Relaxed structures: Pnma YScO3(100) on Fd-3m Ge(110)

1 cell of YScO3(100) on 2 of Ge(110), with [001] along [001]; the film is strained by +4.5% and +1.4% in the plane and −1.9% along its normal. The learned potential PET-MAD placed the film on the substrate, for up to three pairs of terminations. DFT then relaxed up to 6 Å on each side of the interface, with the rest of the substrate held and the rest of the film rigid, and the same atoms of each slab alone.

The interface (44 Ge, 4 H, 42 O, 14 Sc and 14 Y atoms), relaxed in r2SCAN+rVV10:
118
Lattice="0 5.658 0 -8.0016 0 0 0 0 56" pbc="T T F"
H -7.991 1.942 7.324
H -3.99 1.942 7.324
H -6 5.136 7.321
H -1.999 5.136 7.321
Ge -7.998 2.852 8.566
Ge -3.997 2.852 8.566
Ge -5.997 4.229 8.566
Ge -1.997 4.229 8.566
Ge -5.998 0.001 10.538
Ge -1.997 0.001 10.538
Ge -7.998 1.418 10.537
Ge -3.997 1.418 10.537
Ge -8 2.829 12.54
Ge -3.999 2.829 12.54
Ge -5.999 4.246 12.54
Ge -1.998 4.246 12.54
Ge -6.001 0 14.541
Ge -2 0 14.541
Ge -4.001 1.415 14.541
Ge 0 1.415 14.541
Ge -4.001 2.829 16.541
Ge 0 2.829 16.541
Ge -6.001 4.244 16.541
Ge -2 4.244 16.541
Ge -6.001 0 18.541
Ge -2 0 18.541
Ge -4.001 1.415 18.541
Ge 0 1.415 18.541
Ge -4.001 2.829 20.542
Ge 0 2.829 20.542
Ge -6.001 4.244 20.542
Ge -2 4.244 20.542
Ge -6.001 0 22.542
Ge -2 0 22.542
Ge -4.001 1.415 22.542
Ge 0 1.415 22.542
Ge -8 2.846 24.526
Ge -5.984 4.243 24.548
Ge -2.014 4.242 24.547
Ge -3.999 2.809 24.557
Ge -5.998 0.029 26.535
Ge -1.998 0.03 26.534
Ge -7.999 1.434 26.506
Ge -3.998 1.469 26.619
Ge -6.092 4.148 28.457
Ge -1.9 4.148 28.453
Ge -7.998 2.533 28.671
Ge -3.996 2.723 28.756
O -6.203 5.12 30.103
O -1.78 5.119 30.1
Y -3.986 0.396 30.849
Y -7.995 0.733 31.209
Sc -6.016 3.387 31.306
Sc -1.958 3.387 31.304
O -7.988 2.94 31.589
O -3.987 3.958 31.595
O -5.612 1.447 31.966
O -2.355 1.445 31.962
O -1.735 4.332 33.045
O -6.237 4.329 33.05
O -7.986 1.111 33.553
Y -3.988 3.518 33.797
Sc -6.007 0.569 33.898
Sc -1.963 0.569 33.904
Y -7.991 3.408 34.116
O -3.984 5.645 34.23
O -5.463 2.277 34.995
O -2.508 2.282 34.991
O -6.516 5.146 35.615
O -1.431 5.144 35.61
Y -3.997 0.683 36.395
O -7.991 2.691 36.376
Sc -5.986 3.419 36.699
Sc -1.987 3.42 36.7
Y -7.976 0.501 37
O -3.985 4.145 37.023
O -5.457 1.69 37.783
O -2.54 1.696 37.787
O -6.54 4.521 38.415
O -1.456 4.519 38.419
O -7.985 1.314 39.179
Y -3.976 3.325 39.202
Sc -5.985 0.587 39.501
Sc -1.985 0.588 39.502
Y -7.998 3.511 39.806
O -3.989 5.518 39.825
O -5.429 2.311 40.594
O -2.516 2.317 40.587
O -6.516 5.146 41.222
O -1.431 5.144 41.217
Y -3.997 0.683 42.002
O -7.991 2.691 41.983
Sc -5.986 3.419 42.307
Sc -1.987 3.42 42.307
Y -7.976 0.501 42.608
O -3.985 4.145 42.63
O -5.457 1.69 43.39
O -2.54 1.696 43.395
O -6.539 4.561 43.974
O -1.435 4.56 43.976
Y -3.985 3.337 44.779
O -7.99 1.287 44.906
Sc -5.967 0.56 45.114
Sc -2.008 0.561 45.108
Y -7.989 3.588 45.442
O -3.988 5.524 45.479
O -5.495 2.37 46.085
O -2.479 2.369 46.088
O -6.542 5.029 46.777
O -1.435 5.029 46.777
O -7.987 2.85 47.648
Y -3.986 0.45 47.758
Sc -5.868 3.193 47.837
Sc -2.104 3.193 47.839
Y -7.989 0.708 47.924
O -3.986 3.991 48.223
O -5.837 1.355 48.644
O -2.135 1.356 48.649

The strained slab of Pnma YScO3(100) alone (42 O, 14 Sc and 14 Y atoms), relaxed in r2SCAN+rVV10:
70
Lattice="0 5.658 0 -8.0016 0 0 0 0 32" pbc="T T F"
O -6.132 5.49 6.863
O -1.826 5.489 6.868
O -7.982 2.853 7.281
Y -3.98 0.476 7.592
Sc -6.104 3.654 7.67
Sc -1.86 3.652 7.671
Y -7.979 0.736 7.756
O -3.982 3.987 7.842
O -5.438 1.831 8.72
O -2.529 1.83 8.722
O -6.486 4.494 9.415
O -1.495 4.483 9.423
O -7.984 1.339 10.026
Y -3.978 3.273 10.055
Sc -6.005 0.639 10.387
Sc -1.96 0.637 10.391
O -3.983 5.57 10.559
Y -7.986 3.523 10.735
O -5.431 2.294 11.524
O -2.538 2.291 11.526
O -6.513 5.166 12.112
O -1.428 5.165 12.107
Y -3.993 0.704 12.892
O -7.988 2.711 12.873
Sc -5.982 3.44 13.197
Sc -1.984 3.441 13.197
Y -7.973 0.521 13.497
O -3.982 4.166 13.52
O -5.454 1.71 14.28
O -2.537 1.716 14.285
O -6.537 4.541 14.913
O -1.453 4.539 14.917
O -7.982 1.335 15.676
Y -3.973 3.345 15.699
Sc -5.982 0.607 15.999
Sc -1.982 0.609 15.999
Y -7.995 3.532 16.303
O -3.986 5.539 16.322
O -5.426 2.332 17.091
O -2.513 2.337 17.084
O -6.513 5.166 17.72
O -1.428 5.165 17.714
Y -3.993 0.704 18.499
O -7.988 2.711 18.481
Sc -5.982 3.44 18.804
Sc -1.984 3.441 18.804
Y -7.973 0.521 19.105
O -3.982 4.166 19.128
O -5.454 1.71 19.887
O -2.537 1.716 19.892
O -6.536 4.582 20.472
O -1.431 4.581 20.473
Y -3.982 3.357 21.276
O -7.987 1.307 21.403
Sc -5.964 0.581 21.611
Sc -2.005 0.582 21.605
Y -7.985 3.608 21.939
O -3.985 5.545 21.976
O -5.492 2.39 22.582
O -2.476 2.389 22.585
O -6.539 5.05 23.275
O -1.432 5.049 23.274
O -7.984 2.87 24.145
Y -3.982 0.471 24.255
Sc -5.865 3.213 24.334
Sc -2.101 3.213 24.336
Y -7.986 0.729 24.421
O -3.983 4.012 24.721
O -5.834 1.376 25.142
O -2.132 1.377 25.146
